Relaxed structures from a DFT study of the etch step (*O)2(*S)SiF + HCl(g) → (*O)(*S)SiClF + *OH (HCl breaking the Si-O back bond; S in place of one of the site's O neighbours) on α-cristobalite SiO2(101) with 4.9 single silanols per nm²

They can include metastable forms and reference structures, such as a clean host or a free molecule. Learned potentials proposed many of the starting structures, and made any amorphous part.

A slab (ClFH16O62SSi32), relaxed in r2SCAN+rVV10 with the first 40 atoms held:
113
Lattice="12.8567 0 0 -2.0524 12.6918 0 0 0 22.5" pbc="T T F"
H 7.08 2.814 6
H 3.353 5.987 6
H -0.375 9.16 6
H 8.755 12.333 6
H 1.73 0.184 6.474
H 10.859 3.357 6.474
H 7.132 6.53 6.474
H 3.405 9.703 6.474
O 5.86 1.102 7.332
O 2.133 4.275 7.332
O 11.262 7.448 7.332
O 7.535 10.621 7.332
Si 6.589 2.542 7.355
Si 2.862 5.715 7.355
Si -0.866 8.888 7.355
Si 8.264 12.061 7.355
Si 2.254 0.295 7.843
O 9.267 0.518 7.774
Si 11.383 3.467 7.843
O 5.539 3.691 7.774
Si 7.656 6.64 7.843
O 1.812 6.864 7.774
Si 3.929 9.813 7.843
O 10.941 10.037 7.774
O 0 2.816 7.898
O 9.129 5.989 7.898
O 5.402 9.162 7.898
O 1.675 12.335 7.898
Si 5.232 0.017 8.345
O 2.383 1.84 8.29
Si 1.505 3.19 8.345
O 11.512 5.013 8.29
Si 10.634 6.363 8.345
O 7.785 8.186 8.29
Si 6.907 9.536 8.345
O 4.058 11.358 8.29
O 7.806 2.577 8.414
O 4.078 5.75 8.414
O 0.351 8.923 8.414
O 9.481 12.096 8.414
Si 1.643 8.062 8.848
Si 10.781 11.239 8.848
Si 9.1 1.715 8.862
O 10.408 2.666 8.866
Si 5.377 4.893 8.857
O 6.679 5.849 8.861
O 2.953 9.014 8.867
O -0.774 12.193 8.864
O 5.243 0.643 9.83
O 1.579 3.891 9.794
O 10.705 7.041 9.802
O 6.91 10.129 9.853
O 1.384 7.476 10.327
O 10.577 10.671 10.345
O 8.897 1.155 10.384
O 5.21 4.321 10.361
O 0.301 2.139 11.184
O 9.203 5.412 11.166
Si 10.041 6.791 11.239
O 1.748 11.63 11.229
Si 4.565 0.364 11.263
Si 0.969 3.608 11.252
Si 6.302 9.884 11.327
O 5.528 8.471 11.378
O 3.557 1.57 11.623
O -0.121 4.739 11.619
O 9.048 8.012 11.587
O 5.285 11.101 11.668
Si 9.549 1.44 11.845
Si 1.947 7.626 11.835
O 11.032 0.814 11.913
Si 5.725 4.494 11.891
O 3.408 6.955 11.906
Si -1.734 10.862 11.857
O -0.293 10.163 12.031
O 9.684 3.029 12.123
O 7.221 3.911 12.072
O 2.102 9.188 12.235
O -1.54 12.418 12.239
Si 12.565 1.123 12.295
Si 8.754 4.342 12.301
O 5.79 6.045 12.334
Si 1.242 10.549 12.336
O 5.728 0.362 12.389
O 2.14 3.671 12.365
O 11.195 6.754 12.367
Si 4.883 7.386 12.408
O 7.481 9.919 12.437
Si 3.398 2.729 12.749
Si -0.356 5.879 12.748
O 4.732 3.633 12.836
O 0.927 6.858 12.832
Si 8.839 9.107 12.753
O 10.066 10.146 12.847
Si 4.925 12.144 12.841
S 8.554 0.625 13.544
O -0.158 1.812 13.765
O 8.97 5.025 13.767
O 1.403 11.217 13.812
O 4.716 7.961 13.896
H 9.867 4.974 14.127
F 4.424 11.322 14.107
H 0.718 1.754 14.171
O 2.986 2.052 14.172
O -0.739 5.177 14.165
H 8.726 7.37 14.186
O 8.686 8.336 14.189
H -0.361 4.31 14.346
H 2.166 10.932 14.324
H 3.422 1.23 14.417
H 5.376 8.423 14.429
H 7.595 8.995 15.338
Cl 6.59 9.515 16.007

A slab (ClFH16O62SSi32), relaxed in r2SCAN+rVV10 with the first 40 atoms held:
113
Lattice="12.8567 0 0 -2.0524 12.6918 0 0 0 22.5" pbc="T T F"
H 7.08 2.814 6
H 3.353 5.987 6
H -0.375 9.16 6
H 8.755 12.333 6
H 1.73 0.184 6.474
H 10.859 3.357 6.474
H 7.132 6.53 6.474
H 3.405 9.703 6.474
O 5.86 1.102 7.332
O 2.133 4.275 7.332
O 11.262 7.448 7.332
O 7.535 10.621 7.332
Si 6.589 2.542 7.355
Si 2.862 5.715 7.355
Si -0.866 8.888 7.355
Si 8.264 12.061 7.355
Si 2.254 0.295 7.843
O 9.267 0.518 7.774
Si 11.383 3.467 7.843
O 5.539 3.691 7.774
Si 7.656 6.64 7.843
O 1.812 6.864 7.774
Si 3.929 9.813 7.843
O 10.941 10.037 7.774
O 0 2.816 7.898
O 9.129 5.989 7.898
O 5.402 9.162 7.898
O 1.675 12.335 7.898
Si 5.232 0.017 8.345
O 2.383 1.84 8.29
Si 1.505 3.19 8.345
O 11.512 5.013 8.29
Si 10.634 6.363 8.345
O 7.785 8.186 8.29
Si 6.907 9.536 8.345
O 4.058 11.358 8.29
O 7.806 2.577 8.414
O 4.078 5.75 8.414
O 0.351 8.923 8.414
O 9.481 12.096 8.414
Si 9.1 1.713 8.857
O 10.406 2.667 8.865
Si 5.378 4.891 8.851
O 6.679 5.849 8.863
Si 1.65 8.063 8.851
O 2.952 9.021 8.864
Si 10.779 11.237 8.851
O -0.775 12.193 8.863
O 5.215 0.648 9.832
O 1.569 3.906 9.786
O 10.681 7.037 9.808
O 6.909 10.174 9.829
O 5.221 4.29 10.347
O 1.459 7.467 10.34
O 10.574 10.667 10.347
O 8.898 1.132 10.367
O 0.312 2.172 11.213
Si 0.967 3.647 11.25
O 9.175 5.455 11.223
Si 4.543 0.411 11.278
Si 10.02 6.831 11.258
O 5.515 8.513 11.306
Si 6.279 9.937 11.292
O 1.712 11.687 11.281
O 3.563 1.642 11.64
O -0.121 4.782 11.612
O 9.046 8.064 11.604
O 5.25 11.146 11.63
Si 9.569 1.436 11.814
O 11.05 0.81 11.888
Si 5.758 4.503 11.86
Si 1.977 7.67 11.863
Si -1.747 10.862 11.864
O 9.71 3.031 12.042
O -0.31 10.159 12.047
O 7.235 3.889 12.093
O 3.443 7.032 12.065
O 5.844 6.067 12.227
O 2.108 9.24 12.217
O -1.529 12.424 12.22
Si 12.576 1.126 12.297
O 2.154 3.744 12.342
Si 8.775 4.324 12.312
O 5.725 0.417 12.388
O 11.187 6.791 12.377
Si 4.975 7.423 12.388
O 7.451 9.995 12.398
Si 1.215 10.578 12.367
Si -0.354 5.924 12.743
Si 3.399 2.805 12.762
O 0.928 6.903 12.832
Si 8.782 9.16 12.769
Si 4.917 12.183 12.818
O 4.764 3.682 12.853
O 10.042 10.17 12.861
S 8.566 0.648 13.515
O -0.167 1.786 13.78
O 9.001 4.891 13.817
O 5.085 8.007 13.89
O 1.333 11.182 13.864
H 9.912 4.881 14.144
F 4.43 11.352 14.084
H 0.691 1.689 14.216
O 2.977 2.199 14.204
O -0.728 5.219 14.164
H 5.961 8.192 14.246
O 8.442 8.44 14.183
H 2.179 11.09 14.312
H -0.292 4.388 14.376
H 8.91 7.634 14.417
H 6.039 2.7 14.546
H 3.666 1.841 14.778
Cl 5.878 2.027 15.633

A slab (ClFH16O62SSi32), relaxed in r2SCAN+rVV10 with the first 40 atoms held:
113
Lattice="12.8567 0 0 -2.0524 12.6918 0 0 0 22.5" pbc="T T F"
H 7.08 2.814 6
H 3.353 5.987 6
H -0.375 9.16 6
H 8.755 12.333 6
H 1.73 0.184 6.474
H 10.859 3.357 6.474
H 7.132 6.53 6.474
H 3.405 9.703 6.474
O 5.86 1.102 7.332
O 2.133 4.275 7.332
O 11.262 7.448 7.332
O 7.535 10.621 7.332
Si 6.589 2.542 7.355
Si 2.862 5.715 7.355
Si -0.866 8.888 7.355
Si 8.264 12.061 7.355
Si 2.254 0.295 7.843
O 9.267 0.518 7.774
Si 11.383 3.467 7.843
O 5.539 3.691 7.774
Si 7.656 6.64 7.843
O 1.812 6.864 7.774
Si 3.929 9.813 7.843
O 10.941 10.037 7.774
O 0 2.816 7.898
O 9.129 5.989 7.898
O 5.402 9.162 7.898
O 1.675 12.335 7.898
Si 5.232 0.017 8.345
O 2.383 1.84 8.29
Si 1.505 3.19 8.345
O 11.512 5.013 8.29
Si 10.634 6.363 8.345
O 7.785 8.186 8.29
Si 6.907 9.536 8.345
O 4.058 11.358 8.29
O 7.806 2.577 8.414
O 4.078 5.75 8.414
O 0.351 8.923 8.414
O 9.481 12.096 8.414
Si 5.376 4.893 8.84
Si 9.097 1.712 8.855
O 10.405 2.665 8.867
O 6.681 5.845 8.866
Si 1.651 8.063 8.851
O 2.952 9.023 8.862
Si 10.779 11.237 8.852
O -0.776 12.194 8.863
O 5.225 0.66 9.827
O 1.548 3.875 9.804
O 10.702 7.027 9.813
O 6.934 10.187 9.822
O 5.186 4.283 10.327
O 1.494 7.463 10.341
O 10.584 10.657 10.346
O 8.87 1.128 10.36
Si 4.597 0.407 11.289
Si 1.021 3.655 11.309
O 9.288 5.422 11.28
Si 10.103 6.815 11.289
O 5.598 8.489 11.287
Si 6.335 9.924 11.293
O 1.768 11.687 11.292
O 0.377 2.18 11.363
O 9.099 8.025 11.636
O 11.074 0.756 11.743
O 3.61 1.623 11.685
O -0.051 4.795 11.695
O 5.288 11.106 11.656
Si 9.597 1.393 11.786
Si 5.815 4.49 11.796
Si 2.056 7.679 11.847
O 7.279 3.827 11.93
Si -1.701 10.837 11.852
O 3.523 7.03 12.03
O -0.256 10.137 11.993
O 9.747 2.98 12.059
O 5.934 6.044 12.187
O 2.192 9.252 12.182
O -1.5 12.397 12.222
Si 12.553 1.068 12.313
O 2.271 3.776 12.333
Si 8.797 4.269 12.287
O 5.803 0.42 12.37
O 11.281 6.801 12.39
Si 5.058 7.398 12.362
O 7.517 9.98 12.388
Si 1.26 10.561 12.353
Si 3.485 2.808 12.771
Si -0.249 5.964 12.811
Si 8.84 9.143 12.779
Si 4.967 12.166 12.826
O 4.855 3.696 12.852
O 1.031 6.943 12.852
O 10.113 10.134 12.868
S 8.645 0.592 13.516
O 12.433 1.603 13.839
O 8.949 4.846 13.799
O 5.184 7.957 13.873
O 1.314 11.129 13.865
F 4.444 11.365 14.098
O 3.214 2.136 14.22
H 6.066 8.115 14.228
O 8.48 8.452 14.205
O -0.414 5.354 14.299
H 2.166 11.164 14.308
H 0.354 1.53 14.398
H 5.806 3.504 14.404
H 8.377 4.455 14.474
H 11.677 4.795 14.454
H 9.049 7.744 14.519
H 3.321 2.67 15.01
Cl 6.445 3.556 15.541

A slab (ClFH16O62SSi32), relaxed in r2SCAN+rVV10 with the first 40 atoms held:
113
Lattice="12.8567 0 0 -2.0524 12.6918 0 0 0 22.5" pbc="T T F"
H 7.08 2.814 6
H 3.353 5.987 6
H -0.375 9.16 6
H 8.755 12.333 6
H 1.73 0.184 6.474
H 10.859 3.357 6.474
H 7.132 6.53 6.474
H 3.405 9.703 6.474
O 5.86 1.102 7.332
O 2.133 4.275 7.332
O 11.262 7.448 7.332
O 7.535 10.621 7.332
Si 6.589 2.542 7.355
Si 2.862 5.715 7.355
Si -0.866 8.888 7.355
Si 8.264 12.061 7.355
Si 2.254 0.295 7.843
O 9.267 0.518 7.774
Si 11.383 3.467 7.843
O 5.539 3.691 7.774
Si 7.656 6.64 7.843
O 1.812 6.864 7.774
Si 3.929 9.813 7.843
O 10.941 10.037 7.774
O 0 2.816 7.898
O 9.129 5.989 7.898
O 5.402 9.162 7.898
O 1.675 12.335 7.898
Si 5.232 0.017 8.345
O 2.383 1.84 8.29
Si 1.505 3.19 8.345
O 11.512 5.013 8.29
Si 10.634 6.363 8.345
O 7.785 8.186 8.29
Si 6.907 9.536 8.345
O 4.058 11.358 8.29
O 7.806 2.577 8.414
O 4.078 5.75 8.414
O 0.351 8.923 8.414
O 9.481 12.096 8.414
Si 5.38 4.894 8.848
Si 10.776 11.237 8.847
Si 9.097 1.713 8.856
O 10.406 2.66 8.869
O 6.679 5.85 8.859
Si 1.65 8.064 8.856
O 2.95 9.024 8.86
O -0.772 12.188 8.864
O 5.238 0.618 9.849
O 1.576 3.894 9.795
O 10.67 7.042 9.807
O 6.969 10.161 9.822
O 5.227 4.29 10.337
O 10.534 10.676 10.336
O 8.855 1.118 10.369
O 1.473 7.49 10.355
H 5.384 11.984 10.919
O 0.236 2.202 11.193
Si 0.933 3.656 11.248
O 9.115 5.519 11.232
Si 4.586 0.491 11.32
Si 9.99 6.876 11.255
O 5.475 8.577 11.337
Si 6.254 9.988 11.262
O 5.179 11.19 11.426
O 1.814 11.755 11.484
O 3.555 1.708 11.593
O -0.137 4.819 11.577
O 9.036 8.128 11.586
Si 9.537 1.482 11.807
Si 11.091 10.887 11.84
O 11.004 0.829 11.881
Si 5.741 4.55 11.853
Si 1.965 7.697 11.89
O -0.313 10.203 11.948
O 9.669 3.079 11.952
O 7.205 3.914 12.112
O 3.432 7.068 12.114
O 5.852 6.122 12.167
O -1.559 12.452 12.19
Si 12.534 1.143 12.279
Si 8.744 4.364 12.304
O 2.07 9.261 12.272
O 5.805 0.705 12.372
O 2.074 3.707 12.392
O 11.16 6.816 12.372
Si 4.972 7.462 12.403
O 7.417 10.06 12.385
Si 1.177 10.597 12.433
Si -0.381 5.943 12.723
Si 8.749 9.224 12.748
Si 3.395 2.845 12.75
O 4.695 3.797 12.827
O 0.903 6.916 12.835
O 10.033 10.208 12.857
S 8.725 0.616 13.578
Si 6.645 0.511 13.71
O -0.21 1.793 13.768
O 9.017 4.877 13.816
O 5.127 7.995 13.92
O 1.056 11.1 13.964
H 9.94 4.889 14.109
O -0.763 5.214 14.131
O 3.121 2.172 14.202
H 6.018 8.186 14.237
O 8.393 8.5 14.16
H 0.593 1.591 14.261
H -0.307 4.394 14.344
H 8.938 7.766 14.454
H 1.871 11.208 14.465
Cl 4.209 11.417 14.633
F 6.094 1.597 14.735
H 3.886 2.038 14.77

A slab (ClFH16O62SSi32), relaxed in r2SCAN+rVV10 with the first 40 atoms held:
113
Lattice="12.8567 0 0 -2.0524 12.6918 0 0 0 22.5" pbc="T T F"
H 7.08 2.814 6
H 3.353 5.987 6
H -0.375 9.16 6
H 8.755 12.333 6
H 1.73 0.184 6.474
H 10.859 3.357 6.474
H 7.132 6.53 6.474
H 3.405 9.703 6.474
O 5.86 1.102 7.332
O 2.133 4.275 7.332
O 11.262 7.448 7.332
O 7.535 10.621 7.332
Si 6.589 2.542 7.355
Si 2.862 5.715 7.355
Si -0.866 8.888 7.355
Si 8.264 12.061 7.355
Si 2.254 0.295 7.843
O 9.267 0.518 7.774
Si 11.383 3.467 7.843
O 5.539 3.691 7.774
Si 7.656 6.64 7.843
O 1.812 6.864 7.774
Si 3.929 9.813 7.843
O 10.941 10.037 7.774
O 0 2.816 7.898
O 9.129 5.989 7.898
O 5.402 9.162 7.898
O 1.675 12.335 7.898
Si 5.232 0.017 8.345
O 2.383 1.84 8.29
Si 1.505 3.19 8.345
O 11.512 5.013 8.29
Si 10.634 6.363 8.345
O 7.785 8.186 8.29
Si 6.907 9.536 8.345
O 4.058 11.358 8.29
O 7.806 2.577 8.414
O 4.078 5.75 8.414
O 0.351 8.923 8.414
O 9.481 12.096 8.414
Si 5.381 4.893 8.85
Si 10.776 11.238 8.845
Si 9.098 1.713 8.858
O 10.406 2.665 8.865
O 6.68 5.848 8.861
Si 1.65 8.063 8.854
O 2.951 9.027 8.871
O -0.771 12.187 8.866
O 5.214 0.623 9.845
O 1.584 3.881 9.801
O 10.677 7.029 9.813
O 6.918 10.17 9.824
O 5.225 4.291 10.341
O 1.47 7.479 10.349
O 10.54 10.662 10.33
O 8.879 1.138 10.366
O 0.28 2.144 11.189
O 9.184 5.427 11.227
O 5.63 8.348 11.231
Si 4.614 0.444 11.325
Si 0.96 3.605 11.256
Si 10.02 6.81 11.265
Si 6.25 9.85 11.261
O 1.931 11.659 11.492
O 3.511 1.587 11.633
O -0.117 4.754 11.607
O 9.038 8.033 11.619
H 4.168 10.512 11.585
O 5.052 10.896 11.584
O 11.041 0.766 11.847
Si 9.567 1.414 11.806
Si -1.743 10.839 11.829
Si 5.765 4.45 11.861
Si 1.996 7.644 11.874
O -0.28 10.158 11.903
O 3.471 7.016 12.046
O 9.709 3.001 12.057
O 7.243 3.824 12.06
O -1.527 12.396 12.212
Si 12.561 1.089 12.27
Si 8.769 4.295 12.309
O 5.863 5.991 12.301
O 2.118 9.21 12.275
O 5.824 0.688 12.374
O 2.11 3.653 12.394
O 11.2 6.77 12.373
Si 5.018 7.363 12.369
O 7.433 9.996 12.353
Si 1.199 10.539 12.424
Si -0.347 5.895 12.738
Si 8.762 9.167 12.746
Si 3.4 2.753 12.766
O 4.737 3.649 12.811
O 0.947 6.862 12.829
O 10.059 10.139 12.836
S 8.764 0.421 13.511
Si 6.696 0.543 13.696
O -0.2 1.751 13.756
O 8.974 4.867 13.814
O 5.112 8.043 13.833
O 1.04 11.043 13.949
O 3.13 2.112 14.234
H 9.88 4.852 14.153
O -0.717 5.189 14.16
H 5.988 8.241 14.183
O 8.401 8.482 14.176
H 0.577 1.517 14.276
H -0.291 4.349 14.356
H 8.886 7.698 14.445
H 1.84 11.245 14.445
F 6.259 1.739 14.648
H 3.881 2.073 14.831
Cl 4.126 11.557 14.764

A slab (ClFH16O62SSi32), relaxed in r2SCAN+rVV10 with the first 40 atoms held:
113
Lattice="12.8567 0 0 -2.0524 12.6918 0 0 0 22.5" pbc="T T F"
H 7.08 2.814 6
H 3.353 5.987 6
H -0.375 9.16 6
H 8.755 12.333 6
H 1.73 0.184 6.474
H 10.859 3.357 6.474
H 7.132 6.53 6.474
H 3.405 9.703 6.474
O 5.86 1.102 7.332
O 2.133 4.275 7.332
O 11.262 7.448 7.332
O 7.535 10.621 7.332
Si 6.589 2.542 7.355
Si 2.862 5.715 7.355
Si -0.866 8.888 7.355
Si 8.264 12.061 7.355
Si 2.254 0.295 7.843
O 9.267 0.518 7.774
Si 11.383 3.467 7.843
O 5.539 3.691 7.774
Si 7.656 6.64 7.843
O 1.812 6.864 7.774
Si 3.929 9.813 7.843
O 10.941 10.037 7.774
O 0 2.816 7.898
O 9.129 5.989 7.898
O 5.402 9.162 7.898
O 1.675 12.335 7.898
Si 5.232 0.017 8.345
O 2.383 1.84 8.29
Si 1.505 3.19 8.345
O 11.512 5.013 8.29
Si 10.634 6.363 8.345
O 7.785 8.186 8.29
Si 6.907 9.536 8.345
O 4.058 11.358 8.29
O 7.806 2.577 8.414
O 4.078 5.75 8.414
O 0.351 8.923 8.414
O 9.481 12.096 8.414
Si 5.379 4.895 8.849
Si 10.777 11.237 8.846
Si 9.097 1.713 8.856
O 10.406 2.66 8.869
O 6.679 5.849 8.861
Si 1.649 8.065 8.854
O 2.951 9.023 8.861
O -0.772 12.189 8.864
O 1.585 3.892 9.795
O 10.657 7.035 9.81
O 6.979 10.159 9.823
O 5.241 0.611 9.852
O 5.215 4.304 10.342
O 10.542 10.672 10.333
O 8.86 1.113 10.367
O 1.457 7.497 10.353
H 5.383 11.943 10.981
O 0.259 2.181 11.18
Si 0.95 3.638 11.249
Si 4.605 0.462 11.327
O 9.15 5.495 11.27
Si 10.009 6.865 11.276
O 5.49 8.542 11.312
Si 6.285 9.95 11.266
O 5.19 11.131 11.463
O 1.861 11.714 11.492
O 3.56 1.662 11.616
O -0.124 4.789 11.59
O 9.047 8.107 11.617
Si 9.561 1.46 11.799
Si -1.742 10.873 11.831
O 11.027 0.804 11.852
Si 5.749 4.521 11.857
Si 1.971 7.67 11.881
O -0.288 10.182 11.919
O 9.68 3.051 11.977
O 7.214 3.874 12.067
O 3.446 7.035 12.05
O 5.859 6.085 12.227
O -1.525 12.439 12.182
Si 12.555 1.122 12.263
Si 8.745 4.335 12.319
O 2.093 9.227 12.306
O 5.836 0.679 12.368
O 2.096 3.679 12.389
O 11.204 6.811 12.362
Si 4.98 7.43 12.372
O 7.433 10.002 12.398
Si 1.193 10.567 12.434
Si -0.362 5.918 12.736
Si 3.407 2.812 12.761
O 4.715 3.752 12.829
O 0.938 6.876 12.839
Si 8.792 9.206 12.791
O 10.06 10.211 12.852
S 8.76 0.541 13.555
Si 6.685 0.526 13.702
O -0.207 1.779 13.75
O 8.922 4.808 13.851
O 5.23 7.95 13.893
O 1.041 11.078 13.959
O -0.738 5.196 14.143
H 4.89 8.816 14.136
O 3.142 2.147 14.218
H 9.81 5.017 14.168
H 0.567 1.546 14.274
H -0.361 4.327 14.313
O 8.651 8.536 14.251
H 7.829 8.078 14.449
H 1.839 11.254 14.465
F 6.162 1.64 14.706
Cl 4.185 11.466 14.703
H 3.894 2.105 14.816

A slab (ClFH16O62SSi32), relaxed in r2SCAN+rVV10 with the first 40 atoms held:
113
Lattice="12.8567 0 0 -2.0524 12.6918 0 0 0 22.5" pbc="T T F"
H 7.08 2.814 6
H 3.353 5.987 6
H -0.375 9.16 6
H 8.755 12.333 6
H 1.73 0.184 6.474
H 10.859 3.357 6.474
H 7.132 6.53 6.474
H 3.405 9.703 6.474
O 5.86 1.102 7.332
O 2.133 4.275 7.332
O 11.262 7.448 7.332
O 7.535 10.621 7.332
Si 6.589 2.542 7.355
Si 2.862 5.715 7.355
Si -0.866 8.888 7.355
Si 8.264 12.061 7.355
Si 2.254 0.294 7.843
O 9.266 0.518 7.774
Si 11.383 3.467 7.843
O 5.539 3.691 7.774
Si 7.656 6.64 7.843
O 1.812 6.864 7.774
Si 3.929 9.813 7.843
O 10.942 10.037 7.774
O 0 2.816 7.898
O 9.129 5.989 7.898
O 5.402 9.162 7.898
O 1.675 12.335 7.898
Si 5.232 0.017 8.345
O 2.383 1.84 8.29
Si 1.505 3.19 8.345
O 11.512 5.013 8.29
Si 10.634 6.363 8.345
O 7.785 8.186 8.29
Si 6.907 9.536 8.345
O 4.058 11.358 8.29
O 7.806 2.577 8.414
O 4.078 5.75 8.414
O 0.351 8.923 8.414
O 9.48 12.096 8.414
Si 5.381 4.893 8.85
Si 10.776 11.239 8.844
Si 9.097 1.712 8.857
O 10.406 2.664 8.865
O 6.68 5.849 8.861
Si 1.65 8.064 8.854
O 2.951 9.027 8.871
O -0.771 12.188 8.867
O 5.216 0.624 9.844
O 1.584 3.878 9.804
O 10.674 7.028 9.814
O 6.919 10.174 9.823
O 5.229 4.289 10.34
O 10.542 10.662 10.329
O 8.872 1.132 10.362
O 1.474 7.481 10.35
O 0.272 2.153 11.199
O 9.192 5.427 11.24
O 5.633 8.353 11.229
Si 4.624 0.453 11.328
Si 0.963 3.609 11.261
Si 10.024 6.812 11.27
Si 6.253 9.854 11.26
O 1.943 11.669 11.508
O 3.518 1.595 11.632
O -0.107 4.766 11.612
O 9.042 8.036 11.627
H 4.171 10.513 11.594
O 5.055 10.898 11.587
O 11.041 0.751 11.822
Si 9.569 1.405 11.797
Si -1.735 10.842 11.826
Si 5.772 4.452 11.858
Si 2.004 7.65 11.874
O -0.271 10.163 11.897
O 9.714 2.992 12.046
O 3.478 7.019 12.048
O 7.248 3.821 12.059
O -1.522 12.4 12.209
Si 12.553 1.085 12.266
Si 8.776 4.286 12.312
O 5.873 5.994 12.291
O 2.127 9.217 12.271
O 5.838 0.706 12.369
O 2.112 3.652 12.4
O 11.208 6.779 12.375
Si 5.026 7.365 12.367
O 7.439 10 12.35
Si 1.206 10.543 12.428
Si -0.339 5.906 12.742
Si 8.768 9.175 12.747
Si 3.408 2.757 12.768
O 4.741 3.659 12.811
O 0.956 6.872 12.833
O 10.069 10.142 12.835
S 8.773 0.412 13.506
Si 6.707 0.564 13.693
O -0.23 1.736 13.756
O 8.98 4.837 13.824
O 5.127 8.041 13.832
O 1.035 11.032 13.955
O 3.157 2.109 14.237
H 9.887 4.838 14.156
O -0.711 5.209 14.166
H 6.007 8.224 14.182
O 8.4 8.51 14.185
H 0.5 1.448 14.313
H -0.249 4.396 14.395
H 1.829 11.269 14.446
H 8.941 7.786 14.512
F 6.288 1.773 14.635
H 3.913 2.102 14.83
Cl 4.115 11.594 14.775
